Relaxed structures: In0.3125Al0.6875As0.0625P0.9375/In0.5Ga0.5As0.1875P0.8125 on AlAs0.75P0.25(001)

Each layer is strained to the substrate's lattice, and an alloy is one quasirandom cell.

Bulk In0.3125Al0.6875As0.0625P0.9375, strained in its (001) plane (11 Al, 1 As, 5 In and 15 P atoms), relaxed in r2SCAN+rVV10:
32
Lattice="7.9408 0 0 0 7.9408 0 0 0 11.1757" pbc="T T T"
In 0.019 3.986 0.62
Al 3.95 3.985 0.628
Al 0.022 7.926 0.632
Al 3.946 7.925 0.629
P 5.965 7.939 1.893
P 5.857 3.969 2.003
P 1.973 7.84 1.984
P 2.083 4.069 2.093
In 1.981 1.947 3.476
In 5.967 1.95 3.491
Al 1.985 5.994 3.482
In 5.964 5.989 3.495
P 3.868 6.077 4.901
P 3.968 1.872 4.993
P 0.108 5.965 4.968
P 0.011 1.981 5.059
Al 0.058 3.988 6.331
In 3.919 3.994 6.334
Al 0.02 7.926 6.359
Al 3.953 7.923 6.36
P 1.997 7.939 7.71
P 5.944 7.927 7.684
P 1.887 3.972 7.824
As 6.054 3.978 7.8
Al 5.948 1.908 9.114
Al 1.984 1.952 9.083
Al 1.985 5.988 9.08
Al 5.948 6.027 9.111
P 0.015 1.869 10.398
P 3.958 5.962 10.44
P 0.006 6.073 10.374
P 3.947 1.978 10.463

Bulk In0.5Ga0.5As0.1875P0.8125, strained in its (001) plane (3 As, 8 Ga, 8 In and 13 P atoms), relaxed in r2SCAN+rVV10:
32
Lattice="7.9408 0 0 0 7.9408 0 0 0 11.5535" pbc="T T T"
In 0.078 4.009 0.625
Ga 3.886 4.066 0.664
In 0.051 7.898 0.68
In 3.94 7.868 0.724
As 5.858 3.98 2.05
P 2.083 4.094 2.177
P 5.977 7.938 2.187
P 1.983 7.826 2.298
In 2.025 2.017 3.647
In 5.917 1.994 3.706
Ga 2.021 5.93 3.67
In 5.934 5.95 3.714
P 0.127 5.857 5.06
P 0.019 2.086 5.17
P 3.853 5.957 5.171
P 3.948 1.965 5.285
Ga 0.086 4.01 6.507
Ga 3.893 3.992 6.523
In 0.032 7.904 6.547
Ga 3.921 7.898 6.571
As 5.964 4.076 7.822
P 1.983 3.977 7.938
P 5.847 7.826 7.929
P 2.078 7.933 8.033
Ga 1.983 2.003 9.293
In 5.957 1.976 9.339
Ga 2.007 5.936 9.319
Ga 5.916 5.957 9.351
P 0.004 5.972 10.597
P 0.125 1.965 10.712
P 3.948 5.876 10.71
As 3.846 2.079 10.837

A superlattice of the two layers (15 Al, 5 As, 10 Ga, 23 In and 43 P atoms), relaxed in r2SCAN:
96
Lattice="7.9408 0 0 0 7.9408 0 0 0 34.0971" pbc="T T T"
Al 0.05 7.908 0.639
In 0.044 4.008 0.718
Al 3.932 4.01 0.732
Al 3.932 7.908 0.709
P 5.988 7.91 1.905
P 1.961 7.832 2.043
P 5.864 3.991 2.058
P 2.086 4.075 2.195
In 1.98 1.935 3.526
In 5.976 1.936 3.494
Al 1.982 6.003 3.546
In 5.973 5.999 3.547
P 3.874 6.084 4.937
P 3.985 1.868 5.009
P 0.108 5.968 5.01
P 0.002 1.979 5.081
Al 0.057 3.985 6.344
In 3.927 3.991 6.346
Al 0.019 7.931 6.374
Al 3.959 7.929 6.378
P 1.996 0.001 7.704
P 5.949 7.928 7.682
P 1.885 3.97 7.824
As 6.061 3.978 7.805
Al 1.979 1.947 9.066
Al 5.956 1.903 9.097
Al 1.978 5.994 9.065
Al 5.956 6.034 9.096
P 0.015 1.851 10.381
P 3.949 1.972 10.41
P 3.961 5.967 10.391
P 0.004 6.09 10.365
In 0.014 3.979 11.738
Al 3.954 3.981 11.719
Al 3.952 7.928 11.743
Al 0.017 7.929 11.818
P 5.927 0.012 13.051
P 5.844 3.954 13.09
P 2.015 7.843 13.118
P 2.095 4.063 13.161
In 2.024 1.972 14.57
In 5.898 1.982 14.634
Al 2.024 5.96 14.56
In 5.91 5.955 14.587
P 0.108 5.966 15.917
P 0.019 1.969 16.057
P 3.852 5.899 16.052
P 3.927 2.056 16.196
In 0.079 4.011 17.498
Ga 3.878 4.021 17.478
In 0.04 7.893 17.542
In 3.939 7.904 17.593
As 5.842 3.995 18.882
P 2.096 4.065 19.016
P 5.974 7.924 19.041
P 1.976 7.838 19.143
In 2.02 2.013 20.497
In 5.915 2.002 20.522
Ga 2.029 5.922 20.482
In 5.921 5.942 20.556
P 0.131 5.852 21.863
P 0.008 2.082 21.989
P 3.843 5.956 21.993
P 3.955 1.964 22.104
Ga 0.086 4.01 23.303
Ga 3.892 3.99 23.329
In 0.032 7.895 23.349
Ga 3.92 7.898 23.379
As 5.966 4.078 24.609
P 1.978 3.977 24.724
P 5.848 7.824 24.725
P 2.077 7.932 24.829
Ga 1.979 2.01 26.07
In 5.959 1.981 26.116
Ga 2.005 5.928 26.099
Ga 5.919 5.952 26.132
P 0.004 5.97 27.369
P 0.126 1.97 27.482
P 3.95 5.857 27.472
As 3.844 2.099 27.597
In 0.079 4.01 28.941
Ga 3.891 4.067 29
In 0.06 7.901 28.988
In 3.939 7.869 28.984
P 5.959 0.013 30.439
As 5.872 3.971 30.378
P 2.072 4.106 30.498
P 2.012 7.827 30.569
In 2.035 2.007 31.919
In 5.91 1.964 32.005
Ga 2.028 5.957 31.968
In 5.933 5.988 31.973
P 0.112 6.03 33.322
P 0.035 1.911 33.428
P 3.878 5.954 33.451
P 3.934 1.995 33.578
